Relaxed structures: bilayer NiS2

The layers stand free in vacuum.

One layer alone (2 Ni and 4 S atoms), relaxed in r2SCAN+rVV10:
6
Lattice="5.2069 0 0 0 5.3129 0 0 0 19.44" pbc="T T F"
S 1.992 1.552 10.855
S 0.611 4.209 10.855
Ni 0 0.893 11.417
Ni 2.603 3.549 11.417
S 3.214 0.233 11.979
S 4.596 2.889 11.979
